Relaxed structures from a DFT study of randomly placed interstitial O atoms in RuAl (Pm-3m); 11.8 per 100 lattice sites

They can include metastable forms, forms that only their symmetry keeps from distorting, and reference structures, such as a clean host or a free molecule. Many lattices were held, and may come from another functional. Learned potentials proposed many of the starting structures, and made any amorphous part.

A periodic cell (106 Al, 25 O and 106 Ru atoms), relaxed in PBEsol with the lattice free:
237
Lattice="0.0123 -12.3051 6.0869 3.1092 -6.1814 -12.2238 15.1368 3.0311 2.9836" pbc="T T T"
Al 4.583 -7.7 -10.729
Al 10.53 -4.595 -10.565
Ru 3.106 -9.253 -9.266
Ru 6.045 -9.297 -9.269
Ru 3.093 -6.196 -9.188
Ru 6.057 -6.205 -9.194
Ru 9.11 -6.187 -9.228
Ru 12.165 -6.159 -9.241
Al 13.789 -7.66 -7.802
Al 10.607 -7.527 -7.759
Al 7.331 -10.847 -7.712
Al 4.574 -10.646 -7.652
Al 7.481 -8.018 -7.728
Al 4.539 -7.748 -7.675
Al 13.715 -4.654 -7.733
Al 16.751 -4.65 -7.741
Al 4.548 -4.625 -7.655
Al 10.642 -4.617 -7.691
O 7.553 -6.199 -7.647
Al 7.601 -4.38 -7.619
O 10.966 -9.303 -7.527
O 8.969 -10.64 -7.033
Ru 15.401 -9.062 -6.364
Ru 12.187 -6.185 -6.434
Ru 15.241 -6.16 -6.289
Ru 6.181 -15.567 -6.159
O 4.236 -13.525 -6.206
Ru 6.005 -12.314 -6.178
Ru 12.155 -12.258 -6.183
Ru 12.456 -9.33 -6.229
Ru 18.043 -8.849 -6.206
Ru 12.16 -3.08 -6.201
Ru 15.269 -3.117 -6.213
Ru 3.138 -15.507 -6.133
Ru 9.091 -12.58 -6.145
Ru 2.875 -12.072 -6.142
Ru 3.063 -9.215 -6.116
Ru 6.04 -9.216 -6.121
Ru 3.08 -6.193 -6.149
Ru 6.019 -6.162 -6.128
Ru 9.165 -6.171 -6.136
Ru 3.125 -3.081 -6.116
Ru 6.037 -3.148 -6.11
Ru 9.155 -3.115 -6.126
Ru 9.047 -8.884 -5.988
Al 14.181 -10.848 -5.049
Al 13.963 -7.638 -4.756
Al 7.631 -17.267 -4.668
Al 13.851 -4.898 -4.75
Al 10.464 -4.668 -4.697
Al 16.762 -4.697 -4.692
O 13.755 -3.053 -4.694
Al 16.806 -1.594 -4.716
Al 4.594 -17.018 -4.588
O 7.641 -15.425 -4.633
Al 10.641 -13.906 -4.607
Al 7.488 -13.597 -4.645
Al 7.315 -10.772 -4.62
Al 10.921 -10.767 -4.567
Al 4.537 -10.716 -4.572
O 9.12 -10.551 -4.632
Al 4.581 -7.682 -4.621
Al 16.651 -7.499 -4.631
O 12.232 -7.21 -4.558
Al 1.611 -4.699 -4.634
Al 4.55 -4.669 -4.623
Al 7.556 -4.654 -4.565
Al 10.654 -1.569 -4.585
Al 13.731 -1.241 -4.633
Al 13.744 -14.032 -4.527
Al 7.457 -7.647 -4.532
Al 10.495 -7.582 -4.48
Al 4.6 -13.895 -4.428
Al 16.775 -10.897 -4.446
O 13.361 -12.273 -4.333
O 13.436 -9.387 -4.328
Al 7.569 -1.602 -4.306
O 12.157 -4.858 -4.063
Ru 9.139 -3.162 -3.179
Ru 15.273 -3.129 -3.165
Ru 6.081 -15.452 -3.081
Ru 3.138 -15.421 -3.108
Ru 9.115 -15.393 -3.057
Ru 12.154 -15.377 -3.08
Ru 18.231 -15.419 -3.132
Ru 9.071 -12.372 -3.129
Ru 3.104 -12.313 -3.144
Ru 6.049 -12.301 -3.089
Ru 15.243 -12.327 -3.085
Ru 15.309 -9.259 -3.14
Ru 3.106 -9.18 -3.101
Ru 6.043 -9.233 -3.091
Ru 3.096 -6.196 -3.111
Ru 15.162 -6.165 -3.083
Ru 6.042 -6.148 -3.074
Ru 6.002 -3.15 -3.126
Ru 3.082 -3.133 -3.129
Ru 12.181 -3.025 -3.075
Ru 15.243 -15.382 -3.038
Ru 9.08 -9.174 -3.027
Ru 9.09 -6.173 -3.021
Ru 12.074 -12.294 -2.852
Ru 12.113 -9.288 -2.821
Ru 12.213 -6.282 -2.623
Al 1.626 -10.74 -1.917
Al 7.536 -13.806 -1.843
Al 10.652 -14.161 -1.568
Al 4.58 -13.883 -1.6
Al 16.751 -13.877 -1.583
Al 4.582 -10.779 -1.635
Al 7.517 -10.734 -1.586
Al 7.48 -7.806 -1.583
Al 1.604 -7.703 -1.608
Al 4.59 -7.702 -1.557
Al 16.678 -7.632 -1.57
Al 16.718 -4.656 -1.624
Al 7.542 -4.6 -1.628
Al 10.592 -4.491 -1.585
O 1.499 -3.114 -1.63
Al 7.8 -1.891 -1.566
Al 13.801 -1.783 -1.626
Al 10.731 -1.686 -1.574
Al 13.713 -13.899 -1.543
O 10.48 -12.357 -1.538
Al 16.722 -10.857 -1.545
Al 13.731 -10.804 -1.474
Al 10.545 -7.839 -1.497
Al 13.847 -7.79 -1.488
Al 1.623 -4.95 -1.549
Al 4.533 -4.709 -1.537
Al 13.795 -4.598 -1.533
Al 4.228 -1.55 -1.531
O 6.037 -1.517 -1.505
Al 1.46 -1.274 -1.5
Al 10.561 -10.528 -1.443
O 9.166 -0.784 -1.285
O 13.376 -0.043 -1.233
Ru 9.092 -6.182 -0.41
Ru 12.134 -6.191 -0.171
Ru 3.17 -12.366 -0.069
Ru 15.255 -12.361 -0.099
O 1.704 -10.814 -0.086
Ru 15.238 -9.295 -0.096
Ru 3.125 -9.248 -0.056
Ru 6.104 -6.185 -0.062
Ru 15.189 -6.159 -0.078
Ru 12.164 -3.127 -0.081
Ru 15.227 -3.119 -0.098
Ru 15.192 -0.055 -0.141
O 7.552 -13.869 -0.027
Ru 6.039 -12.295 -0.033
Ru 12.171 -12.322 0.026
Ru 6.015 -9.3 -0.044
Ru 9.035 -9.279 0.007
Ru 12.183 -9.259 -0.013
Ru 3.098 -6.231 -0.016
Ru 9.089 -3.305 0.049
Ru 3.041 -3.132 -0.01
Ru 6.035 -3.146 0.006
Ru 2.997 -0.053 0.022
Ru 6.116 0.006 0.02
Ru 9.068 -12.235 0.058
Ru 11.921 0.072 0.108
Ru 9.11 0.553 0.157
O 7.875 -6.228 1.221
O 10.45 -6.214 1.215
O 9.074 -1.227 1.172
Al 16.82 -10.864 1.319
Al 13.741 -10.804 1.389
Al 1.606 -7.778 1.381
Al 4.56 -7.781 1.447
Al 13.718 -7.719 1.371
Al 1.544 -4.646 1.406
Al 13.711 -4.619 1.399
Al 13.68 -1.661 1.435
Al 4.534 -13.861 1.515
Al 1.638 -13.846 1.481
Al 4.602 -10.846 1.514
Al 7.528 -10.784 1.529
Al 10.678 -10.78 1.491
Al 7.479 -7.978 1.514
Al 10.645 -7.993 1.476
Al 4.509 -4.649 1.451
Al 10.714 -4.457 1.529
Al 10.808 -1.671 1.513
Al 4.45 -1.627 1.491
Al 13.622 1.571 1.545
Al 7.501 -4.488 1.572
Al 7.35 -1.617 1.569
Al 1.598 -10.805 1.751
Al 10.678 1.625 1.75
Ru 9.117 -12.302 2.846
Ru 15.367 -9.323 2.777
Ru 15.423 -12.375 2.859
Ru 12.235 -9.285 2.916
Ru 12.272 -6.206 2.944
Ru 15.258 -6.174 2.888
Ru 15.199 -3.117 2.944
Ru 12.128 0.001 2.936
Ru 15.132 -0.012 2.933
Ru 3.05 -12.361 3.014
Ru 6.064 -12.322 3.027
Ru 12.148 -12.348 3.008
Ru 3.161 -9.371 3.009
Ru 6.031 -9.294 3.031
Ru 9.116 -9.303 2.983
Ru 5.862 -6.266 2.99
Ru 3.069 -6.182 2.994
Ru 5.95 -3.096 2.952
Ru 12.176 -3.121 2.985
O 1.183 -7.099 3.053
Ru 9.157 -3.251 3.088
Ru 9.12 -6.168 3.287
Al 14.029 -10.827 4.133
Al 13.749 -4.67 4.191
Al 13.828 -7.633 4.276
Al 13.642 -1.452 4.276
Al 10.692 -10.742 4.402
Al 10.932 -7.687 4.446
Al 7.499 -10.743 4.46
Al 1.692 -8.087 4.458
Al 7.274 -7.754 4.512
Al 7.472 -4.903 4.484
Al 10.808 -4.699 4.485
Al 4.53 -10.873 4.555
Al 1.558 -10.842 4.575
O 9.112 -7.883 4.612
Al 4.47 -7.743 4.552
O 13.377 -9.324 4.837
Ru 12.359 -6.359 5.932
Ru 15.206 -9.326 5.996
Ru 15.144 -6.475 6.041
O 13.932 -4.648 5.987
Ru 6.077 -9.302 6.059
Ru 9.099 -9.337 6.202
Ru 11.928 -9.251 6.194
Al 13.626 -7.778 7.657

A periodic cell (106 Al, 25 O and 106 Ru atoms), relaxed in PBEsol with the lattice free:
237
Lattice="-3.0604 6.0945 -12.1567 3.0302 -12.2197 -6.0861 -15.2863 -3.0788 -0.02" pbc="T T T"
Ru -15.077 -9.155 -18.236
O -3.01 -5.001 -17.216
O -13.678 -9.118 -16.758
O -9.168 -7.681 -16.813
Al -10.986 -7.614 -16.791
Al -4.731 -7.76 -16.651
Al -7.357 -7.696 -16.727
Al -13.74 -7.299 -16.677
Al -4.801 -4.818 -16.747
Al -1.302 -4.482 -16.574
O -7.527 -2.063 -15.254
Ru -9.165 -9.146 -15.158
Ru -9.213 -6.171 -15.166
Ru -15.241 -6.082 -15.155
Ru -12.159 -6.122 -15.198
Ru -3.045 -6.062 -15.176
O -7.948 -4.499 -15.194
Ru -15.264 -3.054 -15.165
Ru -12.129 -3.118 -15.24
Ru -9.51 -3.07 -15.204
Ru -5.725 -3.123 -15.219
Ru -12.217 -9.117 -15.138
Ru -6.128 -6.175 -15.15
Ru -0.008 -6.082 -15.136
Ru -3.093 -3.035 -15.143
Al -4.609 -7.682 -14.011
Al -1.537 -1.515 -13.933
Al -1.568 -7.636 -13.755
Al -16.825 -1.519 -13.757
O -13.719 -0.086 -13.796
Al -4.303 1.805 -13.758
Al -7.652 -7.679 -13.655
Al -13.732 -7.561 -13.689
Al -13.628 -4.645 -13.728
Al -1.488 -4.513 -13.696
Al -13.647 -1.895 -13.732
Al -4.591 -1.499 -13.703
Al -7.798 1.478 -13.697
Al -13.782 -10.437 -13.627
Al -10.72 -7.627 -13.597
Al -10.713 -4.659 -13.583
Al -4.594 -4.609 -13.62
Al -10.734 -1.529 -13.625
Al -7.901 -1.613 -13.52
Al -10.707 -10.673 -13.375
Al -7.627 -4.548 -13.414
Ru -15.186 -3.235 -12.287
Ru -15.249 3.028 -12.282
Ru -12.179 3.012 -12.25
Ru -12.258 -9.158 -12.174
Ru -9.161 -9.187 -12.18
Ru -6.138 -9.234 -12.168
Ru -3.05 -9.197 -12.219
Ru -0.068 -9.176 -12.185
O -4.587 -7.697 -12.196
Ru -15.213 -6.091 -12.192
Ru -9.141 -6.141 -12.169
Ru -6.142 -6.132 -12.196
Ru -3.061 -6.061 -12.242
Ru -0.048 -6.079 -12.198
Ru -3.063 -3.038 -12.18
Ru -6.138 -2.931 -12.206
Ru -6.321 -0.212 -12.194
Ru -15.295 0.023 -12.161
Ru -12.201 -0.002 -12.177
Ru -3.267 0.093 -12.169
O -5.035 1.319 -12.168
Ru -9.191 2.968 -12.19
Ru -6.15 3.204 -12.224
Ru -2.969 3.168 -12.153
Ru -12.2 -6.115 -12.141
Ru -12.208 -3.079 -12.144
Ru -9.25 -3.087 -12.129
O -1.788 -1.262 -12.143
Ru -9.22 -0.012 -12.13
Al -13.76 -7.622 -10.951
Al -13.727 1.545 -10.956
O -15.279 -1.814 -10.837
Al -13.774 -10.732 -10.678
Al -4.624 -10.661 -10.651
Al -10.745 -10.633 -10.662
Al -7.648 -10.643 -10.665
Al -1.574 -10.496 -10.674
Al -1.579 -7.865 -10.654
Al -10.693 -7.671 -10.716
O -1.559 -6.033 -10.663
Al -13.664 -4.618 -10.67
Al -13.483 -1.545 -10.652
Al -10.731 -1.533 -10.664
Al -10.685 1.493 -10.68
Al -7.736 -7.7 -10.635
Al -10.733 -4.6 -10.648
Al -7.902 -4.578 -10.632
Al -4.373 -4.472 -10.648
Al -1.473 -4.213 -10.626
Al -7.728 -1.534 -10.608
Al -4.581 -1.507 -10.556
Al -16.802 1.275 -10.63
Al -7.694 1.51 -10.613
Al -1.802 1.511 -10.602
Al -4.501 4.529 -10.545
Al -4.579 -7.722 -10.374
O -6.126 -4.868 -10.353
Al -1.547 -1.518 -10.353
Al -4.593 1.554 -10.401
Ru -0.057 -9.179 -9.263
Ru -12.153 -12.17 -9.226
Ru -9.21 -12.175 -9.171
Ru -6.048 -12.203 -9.178
Ru -12.263 -9.2 -9.167
Ru -9.239 -9.197 -9.174
Ru -3.112 -9.213 -9.165
Ru -9.206 -6.156 -9.156
Ru -6.123 -2.895 -9.202
Ru -6.159 0.017 -9.163
Ru -6.11 3.056 -9.178
Ru -6.159 -9.186 -9.146
O -13.751 -7.649 -9.113
Ru -0.012 -6.183 -9.084
Ru -12.243 -6.095 -9.138
Ru -3.088 -6.132 -9.116
Ru -15.231 -6.047 -9.099
Ru -15.27 -3.121 -9.129
Ru -12.242 -3.077 -9.124
Ru -9.199 -3.061 -9.14
Ru -3.043 -3.045 -9.097
Ru -15.275 0.019 -9.077
Ru -12.219 0.005 -9.134
Ru -9.231 0.027 -9.142
Ru -3.087 -0.007 -9.098
O -13.729 1.534 -9.118
Ru -9.225 2.968 -9.107
Ru -3.06 3.065 -9.099
Ru -6.16 -6.427 -9.021
Al 1.599 -10.625 -7.962
Al -1.698 -10.897 -7.759
O -6.116 -4.639 -7.801
Al -10.752 -13.719 -7.7
O -7.629 -12.168 -7.692
Al -7.611 1.53 -7.68
Al -10.734 -10.673 -7.647
Al -4.598 -10.66 -7.646
Al -13.72 -10.637 -7.607
Al -7.697 -10.363 -7.635
Al -10.71 -7.967 -7.605
Al -7.775 -7.714 -7.59
Al -4.537 -7.733 -7.582
Al -1.561 -7.516 -7.587
Al -7.919 -4.612 -7.625
Al -4.317 -4.569 -7.614
Al -13.745 -4.541 -7.563
Al -1.487 -4.544 -7.561
Al -10.769 -4.309 -7.598
Al -13.798 -1.598 -7.588
Al -4.558 -1.552 -7.618
Al -11.014 -1.493 -7.629
O -9.191 -1.457 -7.62
Al -7.369 -1.492 -7.626
O -16.815 -0.07 -7.578
Al -1.558 1.178 -7.59
Al -10.726 1.53 -7.554
Al -4.63 1.504 -7.622
O -10.735 -6.136 -7.538
Al -1.544 -1.583 -7.542
Al -13.759 -7.688 -7.277
O -1.116 -9.267 -7.163
O 1.49 -12.069 -6.872
O 1.25 -9.227 -6.831
Ru -0.291 -12.714 -6.282
Ru -3.094 -12.298 -6.159
Ru -9.202 -12.203 -6.153
Ru -6.083 -12.23 -6.162
Ru -6.188 -6.211 -6.161
Ru -12.064 -12.2 -6.1
Ru -12.215 -9.187 -6.07
Ru -9.208 -9.186 -6.069
Ru -6.148 -9.222 -6.084
Ru -3.063 -9.205 -6.095
Ru -3.122 -6.122 -6.119
Ru -15.319 -3.11 -6.124
Ru -12.247 -3.066 -6.08
Ru -9.171 -3.065 -6.096
Ru -6.151 -3.064 -6.128
Ru -3.047 -3.075 -6.087
Ru 0.047 -3.021 -6.081
Ru -15.302 -0.007 -6.098
Ru -12.241 0.018 -6.067
Ru -6.152 0.013 -6.128
Ru -3.073 -0.046 -6.076
Ru -9.16 0.057 -6.055
Ru -0.012 -6.152 -6.049
Ru -12.238 -6.099 -6.017
Ru -9.191 -6.127 -6.039
Ru -0.118 -8.944 -5.398
Al -4.677 -7.674 -4.85
Al -4.555 -10.717 -4.827
Al -1.458 -4.509 -4.784
Al -7.704 -10.729 -4.666
Al -7.685 -7.639 -4.67
Al -4.669 -4.67 -4.659
Al -13.732 -7.669 -4.563
Al -10.7 -7.741 -4.559
Al -1.705 -7.361 -4.554
Al -13.749 -4.566 -4.622
Al -7.668 -4.612 -4.639
Al -10.666 -4.53 -4.579
Al -4.611 -1.928 -4.599
Al -14.087 -1.56 -4.644
Al -7.605 -1.605 -4.614
Al -1.511 -1.568 -4.583
Al -10.41 -1.539 -4.553
O -4.671 -0.106 -4.606
Al -1.565 1.483 -4.572
Al -10.676 -10.648 -4.538
Al 1.682 -7.492 -4.501
O -12.257 -1.527 -4.545
Ru -12.226 -6.114 -3.121
Ru -9.138 -6.141 -3.142
Ru -6.261 -6.124 -3.103
O -1.99 -4.997 -3.08
Ru -6.178 -3.158 -3.129
Ru -15.212 -3.091 -3.112
Ru -12.226 -3.072 -3.064
Ru -9.123 -3.094 -3.103
Ru -3.076 -3.096 -3.053
Ru 0.142 -2.958 -3.112
Ru -6.232 -0.051 -3.114
Ru -3.448 -6.317 -3.04
Ru 0.046 -6.042 -3.033
Ru -3.142 -0.101 -3.044
Al -4.802 -1.719 -1.714
Al -1.413 -1.573 -1.683
Al -13.714 -4.602 -1.6
Al -7.622 -4.604 -1.557
Al -10.657 -4.369 -1.636
Al -10.646 -1.77 -1.604
Al -7.592 -1.62 -1.598

A periodic cell (106 Al, 25 O and 106 Ru atoms), relaxed in PBEsol with the lattice free:
237
Lattice="-0.0018 -6.0794 12.2193 -9.1536 9.1451 6.1242 -12.212 -9.1487 -3.0677" pbc="T T T"
Al -10.722 -7.737 -1.698
Al -13.672 -7.646 -1.604
Ru -12.205 -9.143 -0.054
Ru -9.061 -2.773 -0.058
Ru -9.222 -6.504 -0.014
Ru -15.139 -6.176 -0.039
Ru -12.16 -6.245 -0.028
O -10.519 -4.987 -0.019
O -8.042 -4.828 0.004
Ru -6.092 -2.967 -0.021
Al -13.578 -4.509 1.237
Al -13.731 -7.702 1.395
Al -16.231 -4.57 1.512
Al -10.564 -4.063 1.521
Al -13.662 -1.515 1.469
Al -4.92 -1.489 1.524
O -3.084 -1.49 1.507
Al -1.249 -1.48 1.464
Al -10.649 -1.401 1.474
Al -7.621 -1.438 1.484
Al -10.676 -7.75 1.572
Al -4.674 -4.488 1.566
Al -7.636 -4.426 1.749
Ru -15.258 -0.053 2.767
Ru -18.335 -0.059 2.934
Ru -9.159 -6.078 3.034
O -11.061 -4.965 2.994
O -13.504 -4.823 3.02
Ru -18.301 -3.066 3.043
Ru -15.268 -2.892 2.989
Ru -6.226 0.075 3.013
Ru -3.041 0.053 3.012
Ru -6.066 3.014 3.037
Ru -12.212 -9.192 3.065
Ru -9.163 -9.216 3.108
Ru -12.328 -6.521 3.062
Ru -15.188 -6.202 3.077
Ru -6.174 -6.015 3.086
Ru -3.07 -3.053 3.054
Ru -6.112 -2.986 3.093
Ru -12.145 -2.761 3.068
Ru -9.061 -2.807 3.061
Ru -12.191 0.041 3.076
Ru -9.057 0.053 3.069
O -10.636 1.51 3.131
Ru -9.122 3.118 3.094
Al -1.489 -1.521 4.272
Al -10.637 -7.669 4.419
Al -7.626 -7.539 4.388
O -15.266 1.297 4.351
Al -10.788 -10.743 4.523
Al -19.829 -1.493 4.523
Al -17.085 -1.529 4.538
O -4.721 0.009 4.457
Al -17.051 1.428 4.453
Al -16.732 -4.574 4.557
Al -4.582 -4.575 4.582
Al -7.632 -4.49 4.598
Al -4.576 -1.804 4.62
Al -7.582 -1.49 4.643
Al -13.506 -1.448 4.623
O -15.305 -1.197 4.577
Al -4.474 1.806 4.586
O -5.799 4.522 4.557
Al -13.842 4.61 4.606
Al -11.179 4.638 4.623
Al -7.604 4.607 4.585
Al -13.765 -7.686 4.732
Al -10.577 -4.431 4.68
Al -10.607 -1.451 4.652
Al -13.535 1.596 4.735
Al -7.649 1.595 4.655
O -9.408 4.604 4.652
Al -13.788 -4.467 4.769
Al -13.742 -10.703 4.887
Al -10.722 1.591 4.949
Ru -12.242 -6.045 6.009
Ru -9.147 -5.948 6.032
Ru -18.315 -3.08 6.043
Ru -12.176 -2.981 6.048
Ru -12.225 -12.199 6.119
Ru -9.155 -9.654 6.147
Ru -15.242 -9.164 6.051
Ru -12.202 -9.159 6.147
O -7.867 -8.052 6.116
Ru -15.271 -6.101 6.054
Ru -6.045 -6.02 6.082
Ru -3.042 -3.119 6.105
Ru -15.325 -3.025 6.125
Ru -9.095 -2.967 6.09
Ru -6.055 -3.05 6.146
O -1.55 -1.539 6.116
Ru -18.296 -0.029 6.108
Ru -9.146 0.078 6.101
Ru -6.078 0.071 6.085
Ru -6.066 3.05 6.125
Ru -12.292 6.131 6.148
O -10.326 -7.956 6.166
Ru -12.186 0.031 6.159
Ru -3.01 0.064 6.161
Ru -12.285 3.125 6.183
Ru -9.179 3.098 6.169
Ru -15.346 3.189 6.179
Ru -9.185 6.095 6.159
Ru -15.346 -0.052 6.399
Al -16.795 -7.371 7.518
Al -7.61 -1.405 7.473
Al -13.729 -7.575 7.596
Al -16.805 -4.593 7.57
Al -14.049 -4.596 7.567
O -12.218 -4.558 7.595
Al -10.392 -4.578 7.581
Al -7.555 -4.649 7.551
Al -4.544 -4.599 7.632
O -19.903 -3.094 7.575
Al -13.742 -1.776 7.63
Al -10.656 -1.459 7.575
Al -4.513 -1.548 7.6
Al -19.826 -1.275 7.604
Al -7.67 1.573 7.577
Al -4.548 1.567 7.631
Al -7.614 4.54 7.63
Al -13.71 -10.72 7.664
Al -10.786 -10.723 7.735
Al -4.628 -7.545 7.657
Al -16.865 -1.546 7.672
Al -16.817 1.522 7.749
Al -10.737 1.612 7.693
Al -13.825 1.904 7.686
Al -10.739 4.572 7.67
Al -7.59 -7.537 7.842
Al -1.62 -4.592 7.761
O -13.759 0.077 7.772
Al -10.661 -7.58 7.891
Ru -8.991 -2.975 8.8
Ru -6.133 -0.018 8.826
Ru -6.053 -3.003 9.001
Ru -12.214 -12.225 9.14
Ru -9.183 -12.216 9.115
Ru -18.274 -6.16 9.122
Ru -15.264 -6.11 9.117
Ru -9.128 -6.04 9.135
Ru -18.285 -3.061 9.114
Ru -15.283 -3.021 9.131
Ru -9.267 0.017 9.099
Ru -6.106 3.025 9.089
Ru -9.202 3.055 9.12
Ru -9.164 6.074 9.073
Ru -12.252 -9.084 9.172
Ru -9.149 -9.125 9.16
Ru -6.121 -9.103 9.163
Ru -12.191 -6.073 9.165
Ru -3.117 -6.066 9.24
Ru -6.088 -6.034 9.164
Ru -3.084 -3.073 9.156
Ru -12.222 -2.957 9.196
Ru -15.309 0.021 9.238
Ru -12.218 0.041 9.207
Ru -12.267 3.103 9.184
Ru -15.053 -9.135 9.305
Al -10.707 -10.602 10.445
Al -13.753 -4.548 10.352
O -7.59 -2.96 10.378
Al -7.633 1.463 10.359
Al -7.66 -10.611 10.462
O -10.156 -2.968 10.494
Al -16.535 -4.561 10.609
Al -4.541 -1.783 10.647
Al -16.721 -1.581 10.592
Al -10.782 1.585 10.623
Al -7.641 4.24 10.609
Al -10.748 4.55 10.584
Al -13.637 -10.74 10.668
Al -10.643 -7.563 10.667
Al -4.659 -7.553 10.692
Al -13.71 -7.504 10.66
Al -7.575 -7.532 10.662
Al -10.654 -4.708 10.67
Al -7.628 -4.738 10.721
Al -4.607 -4.569 10.7
Al -1.536 -4.559 10.681
Al -13.76 -1.508 10.671
Al -13.762 1.619 10.702
Al -16.628 -7.471 10.765
Al -20.185 -4.592 10.758
O -18.356 -4.603 10.795
Al -10.838 -1.288 10.789
Al -8.027 -1.293 10.85
O -6.702 -0.097 10.854
O -4.251 0.009 10.919
O -7.95 1.716 12.135
Ru -15.17 -9.095 12.17
Ru -12.197 -8.964 12.171
Ru -18.327 -6.173 12.226
Ru -12.207 -6.075 12.182
Ru -15.267 -6.049 12.221
Ru -9.169 -6.003 12.216
Ru -6.119 -6.006 12.231
Ru -3.082 -6.03 12.209
O -13.779 -4.475 12.166
Ru -2.997 -3.093 12.191
Ru -18.308 -3.006 12.225
Ru -15.317 -2.976 12.232
Ru -15.258 -0.065 12.226
Ru -12.2 3.075 12.24
Ru -9.349 3.171 12.206
Ru -9.246 5.995 12.231
Ru -6.035 -2.991 12.313
Ru -12.308 -2.946 12.308
Ru -12.381 0.068 12.252
Ru -9.473 0.167 12.316
Ru -9.339 -2.913 12.492
Ru -5.568 -0.031 12.508
Al -10.749 -4.576 13.523
Al -16.777 -7.602 13.679
Al -19.892 -4.576 13.741
Al -16.836 -4.545 13.75
Al -7.659 -4.503 13.68
Al -4.585 -4.501 13.704
O -7.169 -0.009 13.655
Al -7.679 -1.716 13.783
Al -4.354 -1.69 13.816
Al -13.778 -1.463 13.846
Al -10.864 -1.394 13.805
Al -16.724 -1.567 13.877
Al -10.861 1.594 13.873
Al -13.694 -4.529 13.989
Al -7.787 1.666 13.963
Ru -15.272 -3.026 15.29
Ru -12.285 -2.997 15.305
Ru -5.942 0.019 15.311
Ru -12.322 0.07 15.324
Ru -9.227 3.04 15.336
Ru -9.323 0.073 15.35
Al -7.667 1.527 16.815
Al -10.767 1.572 16.839
Ru -9.166 3.042 18.277
